Relaxed surfaces of Nb3Ni2Si (Imma)

Miller indices refer to the conventional cell with roughly a = 7.9 Å, b = 7.9 Å, c = 11.2 Å. A slab's termination, or an adsorbate's site, needn't be the most stable one. Unless it was free, the lattice is the bulk crystal's, which may come from another functional.

A (011) slab (24 Nb, 16 Ni and 8 Si atoms), relaxed in r2SCAN with the first 17 atoms held:
48
Lattice="7.744 0 0 -3.872 6.9008 0 0 0 26.4044" pbc="T T F"
Nb 3.872 4.052 11.437
Nb 2.38 1.209 11.547
Nb 5.364 1.209 11.547
Ni 3.872 6.69 11.998
Nb -1.492 5.269 12.449
Nb 1.492 5.269 12.449
Nb 0 2.427 12.56
Si 3.872 5.215 13.845
Ni 1.282 0.488 13.899
Ni 6.462 0.488 13.899
Nb 3.872 0.148 14.134
Nb 2.38 2.943 14.056
Nb 5.364 2.943 14.056
Si 0 4.267 14.5
Ni 0 2.019 15.225
Ni -1.936 5.469 15.225
Ni 1.936 5.469 15.225
Si 3.872 0.742 7.41
Ni 2.642 2.872 7.481
Ni 5.102 2.872 7.481
Nb -1.46 5.356 7.75
Nb 1.46 5.356 7.75
Nb 0 2.784 7.808
Si 3.872 6.696 8.116
Ni 1.89 0.999 8.722
Ni 5.854 0.999 8.722
Ni 3.872 4.488 8.66
Si 3.872 2.193 9.497
Nb -1.516 3.522 9.948
Nb 1.516 3.522 9.948
Nb 0 6.365 9.895
Ni -2.603 5.972 10.094
Ni 2.603 5.972 10.094
Si 0 1.256 10.173
Si 3.872 6.631 15.959
Nb 2.3 1.113 16.357
Nb 5.445 1.113 16.357
Nb 3.872 3.804 16.446
Ni -1.236 3.588 16.597
Ni 1.236 3.588 16.597
Si 0 5.773 16.619
Nb 0 1.636 17.904
Nb -2.343 5.772 17.98
Nb 2.343 5.772 17.98
Nb 3.872 0.827 18.526
Ni 0 4.431 18.533
Nb 2.391 3.187 18.797
Nb 5.353 3.187 18.797

A (011) slab (48 Nb, 32 Ni and 16 Si atoms), relaxed in r2SCAN with the first 28 atoms held:
96
Lattice="7.9129 0 0 -0.3341 13.5071 0 0 0 27.7995" pbc="T T F"
Si 7.712 0.112 11.905
Si 3.589 6.866 11.905
Nb 2.119 1.541 12.348
Nb 5.287 1.474 12.271
Nb 3.579 4.142 12.348
Nb 1.163 8.227 12.271
Nb 5.908 8.294 12.348
Nb 7.368 10.896 12.348
Ni 6.258 3.899 12.505
Ni 7.512 6.135 12.505
Ni 2.134 10.652 12.505
Ni 3.389 12.888 12.505
Si 0.867 3.953 12.56
Si 4.657 10.707 12.56
Nb 5.194 5.965 13.845
Nb 1.071 12.719 13.845
Nb 7.569 1.904 13.955
Nb 1.985 6.055 13.955
Nb 3.445 8.657 13.955
Nb 5.775 12.809 13.955
Ni 7.495 4.675 14.406
Ni 3.371 11.428 14.406
Nb 3.631 0.692 14.858
Nb 5.091 3.294 14.858
Nb 7.421 7.446 14.858
Nb 0.968 10.047 14.858
Nb 1.882 3.384 14.968
Nb 5.671 10.137 14.968
Nb 5.068 1.22 7.604
Nb 1.977 1.549 7.608
Ni 7.574 0.316 7.847
Nb 3.696 3.498 7.887
Ni 3.443 6.727 7.924
Nb 7.475 2.897 8.457
Nb 1.194 5.443 8.492
Nb 3.444 9.669 8.537
Nb 4.975 12.193 8.49
Nb 1.841 12.327 8.518
Nb 5.811 5.572 8.56
Ni 4.797 7.629 9.725
Ni 7.367 12.154 9.713
Si 6.425 0.804 9.822
Ni 0.985 0.863 9.808
Si 2.255 7.59 9.757
Ni 3.575 5.398 9.871
Nb 3.67 0.71 9.958
Nb 5.236 3.237 10.107
Nb 1.965 3.308 10.057
Nb 7.49 7.37 10.068
Nb 5.832 10.026 10.056
Nb 1.074 10.054 10.056
Si 7.5 4.701 10.464
Si 3.38 11.447 10.483
Ni 7.613 2.385 11.193
Ni 1.599 5.773 11.2
Ni 5.541 5.803 11.167
Ni 3.498 9.12 11.189
Ni 1.393 12.522 11.159
Ni 5.394 12.51 11.164
Si 6.202 5.393 16.225
Ni 7.497 3.202 16.295
Ni 0.853 5.438 16.286
Ni 3.387 9.972 16.296
Si 2.124 12.144 16.257
Ni 4.618 12.194 16.296
Nb 5.892 1.147 16.485
Nb 5.027 7.824 16.524
Nb 1.798 7.883 16.493
Nb 7.332 11.939 16.456
Nb 1.127 0.988 16.602
Nb 3.515 5.198 16.56
Si 3.484 2.462 16.932
Si 7.328 9.238 16.915
Ni 1.573 3.561 17.647
Ni 5.48 3.592 17.609
Ni 7.405 6.944 17.595
Ni 3.615 0.185 17.709
Ni 5.327 10.339 17.71
Ni 1.431 10.356 17.701
Si 7.517 4.662 18.211
Si 3.432 11.419 18.299
Nb 3.454 8.619 18.61
Nb 5.83 12.895 18.565
Nb 5.094 6.041 18.746
Nb 1.933 6.072 18.749
Nb 7.482 1.975 18.776
Nb 0.97 12.858 18.768
Ni 7.337 10.736 18.884
Ni 2.28 1.732 19.03
Si 0.729 8.512 19.027
Ni 6.264 8.53 18.983
Si 4.771 1.763 19.051
Ni 3.542 3.847 19.117
Nb 1.055 3.851 20.188
Nb 6.039 3.884 20.226
Nb 7.497 6.33 20.206

A (101) slab (24 Nb, 16 Ni and 8 Si atoms), relaxed in r2SCAN with the first 17 atoms held:
48
Lattice="7.9129 0 0 4.0235 6.8136 0 0 0 26.238" pbc="T T F"
Nb 7.265 6.406 11.415
Nb 5.61 3.705 11.503
Nb 4.098 6.354 11.503
Ni 5.567 0.919 11.933
Nb 3.147 2.299 12.362
Nb 9.548 4.948 12.362
Nb 7.892 2.247 12.45
Ni 4.213 0.146 13.788
Si 6.736 0.112 13.857
Si 5.466 2.336 13.857
Nb 1.534 0.373 13.968
Nb 7.07 4.538 13.968
Nb 3.861 4.462 14.089
Ni 9.456 3.139 14.357
Ni 3.505 2.001 15.132
Ni 7.462 2.001 15.132
Ni 9.473 5.408 15.132
Ni 4.473 4.811 7.38
Si 1.625 0.112 7.479
Si 6.891 4.749 7.479
Nb 3.178 2.368 7.692
Nb 9.623 4.939 7.692
Nb 8.065 2.345 7.776
Ni 5.599 0.938 8.135
Ni 5.643 3.226 8.693
Ni 7.644 6.622 8.675
Ni 11.615 6.625 8.693
Ni 5.676 5.498 9.543
Nb 3.367 4.18 9.775
Nb 1.688 1.406 9.895
Nb 8.037 4.145 9.895
Si 4.394 1.728 10.032
Si 9.69 6.312 10.032
Ni 6.942 1.704 10.066
Ni 5.479 0.869 15.95
Nb 5.49 3.579 16.319
Nb 3.929 6.314 16.319
Nb 7.216 6.378 16.265
Si 1.549 1.674 16.377
Si 8.197 3.889 16.377
Ni 2.822 3.869 16.48
Nb 3.827 1.796 17.871
Nb 7.068 1.776 17.887
Nb 9.461 5.789 17.871
Ni 9.307 3.055 18.289
Nb 1.413 0.102 18.533
Nb 6.775 4.571 18.533
Nb 3.887 4.477 18.73

A (112) slab (36 Nb, 24 Ni and 12 Si atoms), relaxed in r2SCAN with the first 24 atoms held:
72
Lattice="7.9129 0 0 0.1 11.0233 0 0 0 25.469" pbc="T T F"
Si 6.443 6.082 11.345
Nb 3.679 2.093 11.391
Nb 7.655 3.604 11.414
Ni 1.053 6.07 11.421
Nb 3.732 6.359 11.405
Ni 1.761 8.36 11.403
Ni 5.717 8.36 11.403
Nb 7.702 10.36 11.4
Ni 2.468 10.65 11.385
Si 4.991 10.638 11.46
Si 7.712 7.893 12.635
Ni 3.723 8.837 12.694
Nb 1.202 1.494 12.937
Nb 5.192 4.25 12.929
Nb 2.024 4.241 13.031
Nb 5.906 1.486 13.079
Ni 3.605 0.111 13.38
Ni 7.612 5.622 13.38
Nb 5.287 7.004 13.729
Nb 1.405 9.759 13.68
Nb 2.119 6.995 13.831
Nb 6.109 9.751 13.822
Ni 3.588 2.408 14.066
Si 7.511 3.352 14.124
Si 2.48 0.49 7.398
Ni 4.899 0.557 7.449
Ni 1.917 2.793 7.51
Ni 5.621 2.866 7.531
Si 1.001 4.99 7.492
Ni 6.47 5.148 7.473
Nb 3.749 9.089 7.625
Nb 7.691 0.904 7.668
Nb 3.795 4.876 7.694
Nb 7.749 7.477 7.656
Ni 7.706 3.322 8.644
Si 3.769 2.307 8.696
Nb 5.317 7.002 9.008
Nb 1.38 9.743 9.002
Nb 6.111 9.759 9.008
Nb 2.157 6.947 9.057
Ni 3.706 0.072 9.456
Ni 7.712 5.604 9.461
Nb 5.46 4.189 9.742
Nb 6.084 1.418 9.818
Nb 1.373 1.465 9.78
Nb 2.162 4.208 9.858
Ni 7.716 7.899 10.09
Si 3.708 8.835 10.214
Si 2.318 0.612 15.265
Nb 7.604 7.623 15.349
Nb 3.778 9.211 15.272
Ni 4.848 0.595 15.398
Nb 7.523 0.889 15.405
Ni 1.561 2.87 15.362
Ni 5.577 2.88 15.362
Si 0.883 5.172 15.398
Ni 6.304 5.158 15.371
Nb 3.578 4.832 15.458
Si 3.566 2.391 16.633
Nb 5.081 7.189 16.702
Nb 1.181 9.654 16.684
Ni 7.519 3.377 16.752
Nb 2.145 6.89 17.048
Nb 5.988 10.014 17.159
Ni 3.394 0.132 17.304
Ni 7.634 5.768 17.321
Nb 5.269 4.32 17.509
Nb 1.102 1.335 17.593
Nb 5.806 1.572 17.726
Nb 1.85 4.18 17.673
Ni 7.55 8.056 17.835
Si 3.557 8.97 17.912

A (100) slab (36 Nb, 24 Ni and 12 Si atoms), relaxed in r2SCAN with the first 24 atoms held:
72
Lattice="7.8455 0 0 0 11.3549 0 0 0 25.1142" pbc="T T F"
Ni 5.884 5.172 11.262
Ni 1.961 6.183 11.262
Nb 0.436 1.425 11.472
Nb 3.487 1.425 11.472
Nb 4.359 9.93 11.472
Nb 7.409 9.93 11.472
Ni 5.884 2.839 11.916
Ni 1.961 8.516 11.916
Nb 0.436 4.252 12.361
Nb 3.487 4.252 12.361
Nb 4.359 7.103 12.361
Nb 7.409 7.103 12.361
Ni 5.884 0.505 12.57
Ni 1.961 10.849 12.57
Ni 0 0 13.852
Ni 3.923 0 13.852
Nb 1.961 1.851 13.852
Si 4.604 2.263 13.852
Si 7.164 2.263 13.852
Nb 5.884 4.759 13.852
Nb 1.961 6.596 13.852
Si 0.681 9.092 13.852
Si 3.242 9.092 13.852
Nb 5.884 9.504 13.852
Ni 5.884 0.413 7.661
Nb 0.24 4.303 7.701
Nb 3.683 4.303 7.701
Nb 4.163 7.052 7.701
Nb 7.606 7.052 7.701
Ni 1.961 10.942 7.661
Ni 5.884 2.819 8.207
Ni 1.961 8.536 8.207
Ni 5.884 5.265 8.501
Ni 1.961 6.089 8.501
Nb 0.551 1.598 8.576
Nb 3.372 1.598 8.576
Nb 4.474 9.757 8.576
Nb 7.295 9.757 8.576
Nb 1.961 3.821 9.932
Ni 0 5.677 9.949
Ni 3.923 5.677 9.949
Nb 5.884 7.534 9.932
Nb 5.884 0.901 9.958
Nb 1.961 10.454 9.958
Si 4.598 3.454 10.051
Si 7.17 3.454 10.051
Si 0.676 7.901 10.051
Si 3.247 7.901 10.051
Ni 5.884 0.484 15.174
Ni 1.961 10.871 15.174
Nb 0.411 4.264 15.328
Nb 3.512 4.264 15.328
Nb 4.334 7.091 15.328
Nb 7.435 7.091 15.328
Ni 5.884 2.844 15.701
Ni 1.961 8.511 15.701
Nb 0.394 1.431 16.258
Nb 3.529 1.431 16.258
Nb 4.317 9.924 16.258
Nb 7.451 9.924 16.258
Ni 5.884 5.121 16.48
Ni 1.961 6.234 16.48
Nb 1.961 3.769 17.477
Nb 5.884 7.586 17.477
Nb 5.884 0.969 17.644
Nb 1.961 10.386 17.644
Si 4.65 3.417 17.669
Si 7.118 3.417 17.669
Ni 0 5.677 17.67
Ni 3.923 5.677 17.67
Si 0.728 7.938 17.669
Si 3.195 7.938 17.669

A (110) slab (48 Nb, 32 Ni and 16 Si atoms), relaxed in r2SCAN:
96
Lattice="7.9129 0 0 0.4682 15.8189 0 0 0 25.8028" pbc="T T F"
Ni 0.903 7.739 7.678
Ni 3.574 7.945 7.697
Ni 5.782 1.164 7.921
Si 6.403 6.709 7.858
Ni 5.997 9.007 7.913
Si 6.546 14.579 7.937
Nb 6.011 4.07 8.238
Nb 6.194 11.942 8.289
Nb 3.628 2.455 8.742
Nb 3.84 5.64 8.671
Nb 4.063 13.565 8.669
Nb 0.233 2.337 8.814
Nb 0.505 10.235 8.827
Nb 3.828 10.398 8.763
Nb 0.686 5.532 8.957
Nb 0.882 13.432 8.959
Ni 7.204 0.032 9.578
Si 4.67 0.061 9.64
Si 4.923 8.001 9.697
Ni 7.396 7.961 9.681
Nb 1.941 0.253 9.796
Nb 2.166 8.244 9.762
Ni 5.912 2.017 10.138
Ni 6.146 9.955 10.135
Ni 6.067 5.979 10.152
Ni 6.293 13.888 10.198
Si 7.194 3.927 10.649
Ni 4.681 4.022 10.568
Ni 4.891 11.942 10.605
Nb 2.011 3.783 10.747
Si 7.431 11.849 10.664
Nb 2.227 11.725 10.795
Nb 3.595 6.34 11.354
Nb 3.827 14.265 11.377
Nb 0.483 6.338 11.481
Nb 0.71 14.257 11.479
Nb 0.302 1.558 11.641
Nb 3.653 1.696 11.561
Nb 3.909 9.632 11.612
Nb 0.51 9.486 11.697
Nb 5.765 0.053 12.183
Nb 5.982 7.962 12.238
Si 5.928 5.26 12.405
Si 6.159 13.182 12.437
Ni 5.922 2.734 12.47
Ni 6.148 10.678 12.488
Ni 3.978 4.049 12.882
Ni 7.928 4.053 12.891
Ni 4.203 11.976 12.921
Ni 8.166 11.972 12.912
Ni 2.033 5.347 13.315
Ni 2.259 13.291 13.333
Si 2.022 2.843 13.366
Si 2.254 10.765 13.398
Nb 1.948 0.153 13.62
Nb 2.199 8.063 13.565
Nb 7.671 6.538 14.106
Nb 4.272 6.393 14.191
Nb 4.529 14.329 14.242
Nb 7.879 14.467 14.162
Nb 7.471 1.767 14.324
Nb 7.698 9.687 14.322
Nb 4.354 1.76 14.425
Nb 4.586 9.685 14.449
Nb 5.955 4.3 15.007
Si 0.751 4.176 15.138
Nb 6.17 12.242 15.056
Ni 3.291 4.083 15.197
Ni 3.5 12.003 15.235
Si 0.987 12.098 15.154
Ni 1.889 2.137 15.605
Ni 2.035 6.07 15.667
Ni 2.114 10.045 15.651
Ni 2.27 14.008 15.665
Nb 6.015 7.781 16.04
Nb 6.24 15.771 16.007
Si 3.258 8.024 16.106
Ni 0.785 8.064 16.122
Si 3.043 0.145 16.163
Ni 0.509 0.174 16.225
Nb 7.299 2.593 16.844
Nb 7.495 10.493 16.846
Nb 4.353 5.627 17.04
Nb 7.676 5.79 16.976
Nb 7.948 13.687 16.989
Nb 4.118 2.46 17.134
Nb 4.341 10.384 17.132
Nb 4.553 13.57 17.061
Nb 1.987 4.082 17.514
Nb 2.17 11.955 17.565
Si 1.635 1.446 17.865
Ni 2.184 7.018 17.89
Si 1.778 9.316 17.945
Ni 2.399 14.861 17.881
Ni 4.607 8.08 18.106
Ni 7.278 8.286 18.125

A (010) slab (36 Nb, 24 Ni and 12 Si atoms), relaxed in r2SCAN with the first 24 atoms held:
72
Lattice="7.744 0 0 0 11.3549 0 0 0 25.2681" pbc="T T F"
Si 0 7.94 11.313
Si 3.872 9.092 11.313
Nb 1.492 1.425 11.558
Nb 6.252 1.425 11.558
Nb 2.38 4.252 11.558
Nb 5.364 4.252 11.558
Ni 3.872 0 11.994
Ni 0 5.677 11.994
Nb 2.38 7.103 12.43
Nb 5.364 7.103 12.43
Nb 1.492 9.93 12.43
Nb 6.252 9.93 12.43
Si 3.872 2.263 12.675
Si 0 3.415 12.675
Ni 2.59 0.505 13.955
Ni 5.154 0.505 13.955
Nb 0 0.918 13.955
Ni 1.936 2.839 13.955
Ni 5.808 2.839 13.955
Nb 3.872 4.759 13.955
Ni 1.282 5.172 13.955
Ni 6.462 5.172 13.955
Nb 0 7.528 13.955
Nb 3.872 9.504 13.955
Si 3.872 2.29 7.461
Si 0 3.387 7.461
Nb 2.372 7.087 7.758
Nb 5.372 7.087 7.758
Nb 1.5 9.946 7.758
Nb 6.244 9.946 7.758
Ni 3.872 0.077 7.982
Ni 0 5.6 7.982
Nb 1.482 1.419 8.476
Nb 6.263 1.419 8.476
Nb 2.391 4.258 8.476
Nb 5.354 4.258 8.476
Si 0 7.898 8.667
Si 3.872 9.134 8.667
Ni 1.253 6.174 10.008
Ni 6.491 6.174 10.008
Nb 3.872 6.627 9.978
Nb 0 10.405 9.978
Ni 2.619 10.859 10.008
Ni 5.125 10.859 10.008
Nb 3.872 1.856 10.053
Nb 0 3.821 10.053
Ni 1.936 8.516 10.055
Ni 5.808 8.516 10.055
Si 3.872 2.243 15.18
Si 0 3.434 15.18
Nb 2.345 7.099 15.482
Nb 5.399 7.099 15.482
Nb 1.527 9.933 15.482
Nb 6.217 9.933 15.482
Ni 3.872 0.019 15.927
Ni 0 5.659 15.927
Nb 1.494 1.466 16.351
Nb 6.25 1.466 16.351
Nb 2.378 4.211 16.351
Nb 5.366 4.211 16.351
Si 0 7.915 16.712
Si 3.872 9.117 16.712
Nb 3.872 6.479 17.641
Nb 0 10.553 17.641
Nb 3.872 1.985 17.724
Nb 0 3.692 17.724
Ni 1.936 8.516 17.735
Ni 5.808 8.516 17.735
Ni 1.303 6.138 17.811
Ni 6.441 6.138 17.811
Ni 2.569 10.894 17.811
Ni 5.175 10.894 17.811

A (121) slab (48 Nb, 32 Ni and 16 Si atoms), relaxed in r2SCAN with the first 35 atoms held:
96
Lattice="7.9129 0 0 3.5553 13.0351 0 0 0 27.4576" pbc="T T F"
Nb 5.426 1.458 11.241
Nb 2.258 1.555 11.275
Ni 7.746 5.211 11.974
Nb 3.679 8.121 11.985
Nb 9.115 9.775 12.081
Nb 5.906 9.908 12.132
Si 10.232 12.293 12.252
Ni 4.842 12.367 12.272
Nb 7.521 12.233 12.529
Ni 7.846 1.3 12.677
Nb 3.813 3.402 12.824
Si 1.102 3.343 13.102
Ni 6.492 3.269 13.082
Nb 5.428 5.727 13.222
Nb 2.22 5.86 13.273
Nb 7.655 7.515 13.369
Ni 3.588 10.424 13.379
Nb 5.521 1.046 14.078
Nb 2.353 1.142 14.113
Ni 7.729 4.884 14.349
Si 7.511 10.086 14.263
Ni 5.55 11.402 14.349
Ni 9.506 11.402 14.349
Si 3.589 12.717 14.435
Nb 5.192 8.626 14.585
Nb 9.937 8.723 14.619
Nb 7.803 2.253 15.329
Ni 7.512 12.379 15.319
Nb 5.325 3.908 15.425
Nb 2.116 4.041 15.476
Si 6.443 6.425 15.596
Ni 8.966 6.499 15.616
Nb 3.732 6.366 15.874
Ni 7.612 8.468 16.021
Nb 3.579 10.57 16.168
Si 3.525 8.935 7.583
Ni 3.723 3.27 7.669
Ni 9.375 10.174 7.679
Si 7.488 11.494 7.739
Ni 5.599 10.085 7.772
Nb 5.188 12.918 7.802
Nb 9.83 12.918 7.816
Nb 6.071 7.377 8.028
Nb 9.179 7.379 8.083
Ni 3.538 11.091 8.545
Nb 3.935 0.997 8.782
Nb 1.417 2.631 8.779
Nb 6.196 2.758 8.778
Si 2.561 5.101 8.834
Ni 5.006 5.127 8.826
Nb 7.743 5.096 9.224
Ni 3.703 7.155 9.26
Nb 7.561 9.243 9.342
Ni 10.269 9.151 9.721
Si 4.83 9.169 9.771
Nb 9.146 11.536 9.945
Nb 7.872 0.404 10.035
Ni 3.816 3.277 10.039
Nb 5.933 11.674 9.964
Nb 6.129 6.959 10.699
Nb 9.33 6.915 10.762
Si 7.739 2.949 10.929
Ni 1.832 4.247 10.998
Ni 5.786 4.252 10.97
Ni 3.592 10.769 10.985
Si 3.821 5.55 11.07
Ni 6.267 10.447 16.443
Si 8.768 10.492 16.43
Nb 5.239 12.969 16.552
Nb 9.888 13.006 16.559
Nb 3.943 1.691 16.716
Ni 7.701 4.494 16.741
Nb 10.011 8.277 17.422
Nb 5.288 8.235 17.468
Si 3.744 4.288 17.602
Ni 1.774 5.542 17.71
Ni 5.704 5.548 17.665
Si 7.707 6.829 17.696
Ni 7.554 12.064 17.696
Nb 1.44 2.8 18.046
Nb 6.174 2.845 18.151
Nb 7.676 9.37 18.686
Nb 5.269 11.1 18.721
Nb 9.891 11.184 18.722
Nb 7.957 0.519 18.756
Ni 3.746 6.522 18.874
Si 2.786 0.589 19.034
Ni 5.245 0.616 18.963
Ni 3.855 2.635 19.275
Nb 7.691 4.754 19.428
Nb 3.59 9.176 19.443
Ni 2.524 4.601 19.739
Si 4.972 4.708 19.812
Nb 9.224 7.007 19.785
Nb 6.21 7.107 19.833
Ni 7.493 11.652 19.991

A (001) slab (48 Nb, 32 Ni and 16 Si atoms), relaxed in r2SCAN with the first 38 atoms held:
96
Lattice="7.8455 0 0 0 15.4881 0 0 0 26.1349" pbc="T T F"
Nb 4.359 2.38 11.078
Nb 7.409 2.38 11.078
Nb 4.359 5.364 11.078
Nb 7.409 5.364 11.078
Nb 4.359 10.124 11.078
Nb 7.409 10.124 11.078
Nb 4.359 13.108 11.078
Nb 7.409 13.108 11.078
Nb 5.884 0 11.503
Nb 5.884 7.744 11.503
Si 0.681 0 11.915
Si 3.242 0 11.915
Si 0.681 7.744 11.915
Si 3.242 7.744 11.915
Ni 1.961 1.936 12.491
Ni 1.961 5.808 12.491
Ni 1.961 9.68 12.491
Ni 1.961 13.552 12.491
Si 0.681 3.872 13.067
Si 3.242 3.872 13.067
Si 0.681 11.616 13.067
Si 3.242 11.616 13.067
Nb 5.884 3.872 13.479
Nb 5.884 11.616 13.479
Nb 4.359 1.492 13.905
Nb 7.409 1.492 13.905
Nb 4.359 6.252 13.905
Nb 7.409 6.252 13.905
Nb 4.359 9.236 13.905
Nb 7.409 9.236 13.905
Nb 4.359 13.996 13.905
Nb 7.409 13.996 13.905
Nb 1.961 0 14.412
Nb 1.961 7.744 14.412
Ni 1.961 2.59 14.825
Ni 1.961 5.154 14.825
Ni 1.961 10.334 14.825
Ni 1.961 12.898 14.825
Si 7.112 0 7.536
Si 7.112 7.744 7.536
Nb 1.893 0 7.898
Nb 1.893 7.744 7.898
Nb 0.61 2.249 8.197
Nb 0.61 5.495 8.197
Nb 0.61 9.993 8.197
Nb 0.61 13.239 8.197
Nb 3.647 2.376 8.487
Nb 3.647 5.368 8.487
Nb 3.647 10.12 8.487
Nb 3.647 13.112 8.487
Ni 5.938 1.351 8.993
Nb 6.386 3.872 8.959
Ni 5.938 6.393 8.993
Ni 5.938 9.095 8.993
Nb 6.386 11.616 8.959
Ni 5.938 14.137 8.993
Ni 3.968 0 9.611
Ni 3.968 7.744 9.611
Ni 0.001 0 9.738
Ni 0.001 7.744 9.738
Ni 1.988 1.273 10.177
Ni 1.988 6.471 10.177
Ni 1.988 9.017 10.177
Ni 1.988 14.215 10.177
Nb 1.898 3.872 10.483
Nb 1.898 11.616 10.483
Ni 0.001 3.872 15.33
Ni 3.918 3.872 15.301
Ni 0.001 11.616 15.33
Ni 3.918 11.616 15.301
Ni 5.881 2.578 15.799
Ni 5.881 5.166 15.799
Ni 5.881 10.322 15.799
Ni 5.881 12.91 15.799
Nb 6.166 0 16.217
Nb 6.166 7.744 16.217
Nb 3.534 1.498 16.746
Nb 3.534 6.246 16.746
Nb 3.534 9.242 16.746
Nb 3.534 13.99 16.746
Nb 0.473 1.592 16.795
Nb 0.473 6.152 16.795
Nb 0.473 9.336 16.795
Nb 0.473 13.896 16.795
Nb 1.933 3.872 17.116
Nb 1.933 11.616 17.116
Si 4.623 3.872 17.534
Si 4.623 11.616 17.534
Si 7.153 3.872 17.64
Si 7.153 11.616 17.64
Ni 5.847 1.964 18.108
Ni 5.847 5.78 18.108
Ni 5.847 9.708 18.108
Ni 5.847 13.524 18.108
Si 4.812 0 18.463
Si 4.812 7.744 18.463

A (123) slab (60 Nb, 40 Ni and 20 Si atoms), relaxed in r2SCAN with the first 43 atoms held:
120
Lattice="7.9129 0 0 -3.6894 16.9653 0 0 0 27.7401" pbc="T T F"
Nb 3.579 1.526 11.625
Si 0.867 1.781 11.749
Ni 6.258 1.811 11.678
Nb -2.621 12.193 11.688
Nb 2.124 12.16 11.785
Nb -0.344 4.207 12.26
Si -0.101 15.803 12.252
Ni 3.688 10.136 12.365
Ni -0.201 13.422 12.447
Ni 3.823 16.708 12.529
Nb 3.631 5.671 12.634
Si -0.302 11.041 12.642
Si 2.42 8.097 13.144
Nb -2.526 14.684 13.108
Ni 4.942 8.068 13.215
Nb 2.219 14.651 13.205
Nb -0.292 8.353 13.268
Nb 5.091 3.265 13.624
Nb 5.194 0.409 13.703
Ni 7.495 1.816 13.731
Ni 1.694 10.299 13.731
Ni 5.65 10.299 13.731
Nb 1.985 0.368 13.839
Nb 1.882 3.224 13.76
Nb 3.679 12.245 14.195
Ni -1.555 12.53 14.248
Nb 1.168 5.947 14.258
Si 0.967 12.501 14.319
Nb 5.913 5.914 14.355
Si 3.689 9.558 14.821
Nb -0.244 14.927 14.829
Ni -0.436 3.89 14.934
Ni 3.588 7.176 15.016
Ni -0.301 10.463 15.098
Si 3.488 4.795 15.211
Nb 3.731 16.391 15.203
Si 6.209 1.852 15.714
Nb 1.263 8.438 15.677
Ni 0.819 1.822 15.785
Nb 3.498 2.107 15.838
Nb 6.008 8.406 15.775
Nb -2.722 13.985 16.193
Nb 1.982 13.943 16.329
Nb 7.516 1.098 7.693
Ni 0.557 12.242 7.713
Si 6.373 3.515 8.022
Ni 0.918 3.547 8.083
Nb 1.607 10.09 8.244
Nb 3.672 3.832 8.404
Nb -1.076 9.96 8.497
Ni -0.292 14.234 8.578
Nb -2.645 15.649 8.596
Nb 2.216 15.723 8.604
Ni 1.696 5.741 8.673
Ni 5.823 5.728 8.651
Nb -2.388 12.653 8.837
Nb 2.728 12.957 8.936
Nb -0.169 7.657 9.105
Si 4.959 7.923 9.083
Ni 2.527 7.97 9.067
Nb 1.975 1.395 9.167
Nb 5.148 1.423 9.194
Si -0.215 4.983 9.667
Nb 3.809 10.383 9.656
Ni -0.144 16.366 9.659
Ni -0.307 2.653 9.91
Ni 3.74 5.986 9.916
Si 7.476 0.287 10.136
Nb -0.048 11.999 10.106
Nb 2.09 3.877 10.604
Nb 5.298 3.966 10.583
Ni 1.121 14.345 10.6
Si -1.385 14.36 10.619
Nb 3.822 14.627 10.779
Nb 1.211 9.47 11.005
Nb 1.452 6.609 11.131
Nb -1.885 9.492 11.127
Ni 3.708 8.058 11.152
Ni 1.811 16.549 11.15
Ni -2.079 16.553 11.158
Nb 6.08 6.639 11.257
Nb 5.269 11.149 16.232
Ni 1.559 4.064 16.311
Ni 5.461 4.051 16.31
Ni -0.294 12.519 16.306
Nb 2.16 11.087 16.444
Nb -0.439 5.996 16.794
Ni 2.237 6.286 16.873
Si 4.759 6.264 16.897
Nb -1.9 16.597 16.888
Nb 1.337 16.687 16.917
Si -0.413 3.324 17.325
Nb 3.504 8.672 17.376
Ni 7.4 0.933 17.548
Ni -0.32 14.605 17.478
Nb -0.287 10.14 17.675
Ni 3.493 4.257 17.797
Si 3.639 15.513 17.84
Si -1.621 12.617 18.223
Nb 1.928 2.181 18.255
Nb 5.092 2.185 18.281
Nb 3.584 12.733 18.254
Ni 0.954 12.552 18.412
Nb 0.88 7.838 18.632
Nb 1.114 4.85 18.847
Ni 1.698 14.806 18.849
Nb 5.907 4.818 18.898
Ni 3.545 6.441 18.897
Nb 5.891 7.667 18.916
Ni -2.339 14.778 18.893
Nb 5.057 10.276 19.059
Nb -0.267 16.677 19.146
Ni 6.216 0.049 19.401
Si 0.732 0.059 19.422
Nb 1.703 10.495 19.557
Nb -0.407 2.478 19.76
Si -0.244 14.012 19.826
Ni 3.31 8.596 19.857
Ni -0.663 11.667 20.004
Si -0.586 9.382 20.278
